Relaxed structures: Ti3VTe6

In Ti3VTe6, one Ti atom in 12 (6-fold site) was replaced by Zr or Hf. All runs used one cell of 40 atoms, in which the atoms and the lattice relaxed.

Ti3VTe6 (R-3), spin-polarized, relaxed in PBEsol:
{"group": "R-3", "cell": {"a": 6.574, "c": 18.734}, "sites": [["Te", "18f", 0.0026, 0.657, 0.4228], ["Ti", "3a", 0, 0, 0], ["Ti", "6c", 0, 0, 0.3372], ["V", "3b", 0, 0, 0.5]]}

Zr substituting for Ti (6-fold site) in Ti3VTe6 (R-3), 1 in 12, spin-polarized, relaxed in PBEsol:
{"group": "R-3", "cell": {"a": 13.183, "c": 18.836}, "sites": [["Te", "18f", 0.0014, 0.8292, 0.5781], ["Te", "18f", 0.0015, 0.3291, 0.578], ["Te", "18f", 0.0044, 0.8387, 0.2444], ["Te", "18f", 0.008, 0.1731, 0.0923], ["Ti", "6c", 0, 0, 0.3367], ["Ti", "9e", 0, 0.5, 0], ["Ti", "18f", 0.002, 0.5016, 0.6627], ["V", "3b", 0, 0, 0.5], ["V", "9d", 0, 0.5, 0.5], ["Zr", "3a", 0, 0, 0]]}

Hf substituting for Ti (6-fold site) in Ti3VTe6 (R-3), 1 in 12, spin-polarized, relaxed in PBEsol:
{"group": "R-3", "cell": {"a": 13.186, "c": 18.815}, "sites": [["Hf", "3a", 0, 0, 0], ["Te", "18f", 0.001, 0.8292, 0.5778], ["Te", "18f", 0.0012, 0.3287, 0.5778], ["Te", "18f", 0.005, 0.8394, 0.2438], ["Te", "18f", 0.0075, 0.1729, 0.0909], ["Ti", "6c", 0, 0, 0.3365], ["Ti", "9e", 0, 0.5, 0], ["Ti", "18f", 0.0012, 0.5002, 0.3374], ["V", "3b", 0, 0, 0.5], ["V", "9d", 0, 0.5, 0.5]]}
